Relaxed structures from a DFT study of an O vacancy holding one H in amorphous Ga-Zn oxide (Ga:Zn = 1:2)

They can include metastable forms and reference structures, such as a clean host or a free molecule. Learned potentials proposed many of the starting structures, and made any amorphous part.

A periodic cell (Ga24HO83Zn48, charge +1), relaxed in HSE06:
156
Lattice="12.6194 0 0 0 12.6194 0 0 0 12.6194" pbc="T T T"
O 3.139 0.18 0.063
Ga 9.93 0.619 0.246
O 3.184 3.221 0.237
Zn 11.938 10.367 0.229
Ga 2.461 11.086 0.24
O 8.52 12.051 0.186
Zn 1.921 1.767 0.286
Zn 3.381 7.591 0.408
O 1.481 8.311 0.528
O 11.933 3.687 1.006
O 9.501 8.572 1.009
Zn 8.898 10.413 1.012
O 2.369 5.931 1.051
Zn 7.923 7.464 1.066
Zn 4.715 0.797 1.156
O 5.702 11.596 1.22
Ga 6.159 3.772 1.474
O 11.677 7.007 1.52
Ga 3.245 4.472 1.623
Ga 4.575 10.084 1.642
O 0.813 1.109 1.717
Ga 1.034 6.912 1.808
O 10.292 1.404 1.887
O 4.983 5.13 1.864
O 11.861 9.875 2.032
Ga 11.989 2.171 2.071
O 4.414 8.262 2.069
O 2.428 10.828 2.081
O 5.477 2.208 2.179
Zn 11.363 5.097 2.231
Ga 10.811 8.449 2.422
O 7.587 3.884 2.603
Zn 6.911 11.793 2.719
O 7.397 6.965 2.8
O 8.171 10.322 2.784
Zn 0.979 9.672 2.883
Zn 1.732 12.595 2.937
Zn 5.327 6.634 3.044
O 2.856 3.572 3.133
O 7.874 0.642 3.247
H 5.11 10.398 3.198
O 0.405 5.533 3.269
O 1.617 7.788 3.42
O 9.888 5.336 3.509
Ga 9.592 1.073 3.646
Ga 8.065 5.349 3.581
O 3.486 0.564 3.704
Zn 4.224 2.376 3.665
Zn 7.203 2.34 3.756
O 12.02 2.834 3.754
Zn 8.054 8.584 3.777
Zn 1.148 3.782 3.956
Zn 3.476 8.417 3.962
O 10.047 8.727 4.055
O 10.643 12.305 4.093
Zn 9.6 10.756 4.159
Zn 4.212 11.471 4.173
Zn 10.534 3.802 4.511
O 0.305 9.744 4.707
O 9.11 2.454 4.846
Ga 0.813 6.627 4.754
O 4.471 6.995 4.841
O 1.184 12.228 4.822
O 6.592 8.863 4.929
O 6.879 5.417 4.987
O 3.27 10.039 4.992
O 5.728 2.293 5.093
O 5.892 11.881 5.168
Zn 2.321 1.035 5.427
Zn 11.914 12.313 5.495
O 1.601 2.768 5.585
Ga 1.635 10.529 5.616
Zn 11.45 8.986 5.651
O 1.941 5.581 5.765
Zn 6.236 7.144 5.756
O 12.016 7.153 5.807
Ga 6.792 10.409 5.826
O 8.586 10.723 5.824
Ga 5.475 0.773 6.12
Zn 6.124 3.975 6.092
O 11.052 3.999 6.39
Zn 3.323 6.77 6.488
Zn 12.545 2.751 6.63
O 3.72 0.709 6.741
Zn 2.608 3.979 6.666
O 11.167 10.701 6.68
O 12.028 0.965 6.89
Zn 9.289 3.232 6.885
Zn 11.239 5.833 6.955
O 2 8.198 6.977
O 4.45 3.72 7.245
O 7.582 4.07 7.398
Ga 9.461 10.685 7.439
O 1.633 10.952 7.418
O 7.205 7.254 7.459
O 6.514 10.206 7.618
O 6.102 0.757 7.88
Zn 2.968 12.128 8.139
Ga 7.886 5.699 8.182
O 4.136 6.514 8.221
Ga 0.686 7.765 8.21
Zn 2.847 9.357 8.219
Zn 12.47 10.858 8.23
Zn 10.857 0.66 8.319
O 1.165 3.189 8.275
O 9.73 5.809 8.258
Zn 4.348 2.086 8.37
O 0.002 6.083 8.427
O 9.262 12.175 8.446
Zn 7.92 0.9 8.546
O 9.621 2.197 8.529
Ga 7.298 8.787 8.491
O 12.018 8.991 8.53
O 9.077 9.275 8.609
Zn 5.038 4.917 8.74
Zn 5.734 11.551 8.701
O 3.941 10.621 9.025
Ga 0.755 4.657 9.307
Zn 1.19 1.574 9.358
O 12.477 12.512 9.399
O 3.094 0.953 9.46
O 6.687 5.691 9.71
O 1.829 8.253 9.709
Zn 10.561 8.615 9.741
Zn 3.121 6.803 9.85
Ga 10.482 5.437 9.908
O 4.824 3.318 10.002
O 6.304 8.752 10.047
O 2.246 5.097 10.219
O 7.567 1.807 10.281
Ga 9.219 2.592 10.282
O 11.88 4.307 10.32
O 5.718 11.658 10.619
O 9.19 4.35 10.665
Zn 4.819 9.908 10.723
O 10.198 6.979 10.781
Ga 6.022 7.122 10.796
Zn 4.153 0.285 10.953
Ga 6.151 2.619 11.091
Zn 3.328 3.919 11.145
Ga 12.617 12.531 11.231
O 0.671 1.666 11.333
Zn 0.948 8.786 11.325
O 4.304 7.116 11.364
O 11.64 9.1 11.44
Zn 7.75 5.159 11.493
O 10.276 1.869 11.57
Zn 11.837 3.098 11.816
O 1.034 11.016 11.757
O 5.526 1.222 12.034
Zn 6.763 12.275 12.095
O 7.212 6.84 12.152
O 6.666 3.829 12.348
Zn 10.925 7.578 12.396
O 11.299 12.115 12.403
O 3.883 9.928 12.476
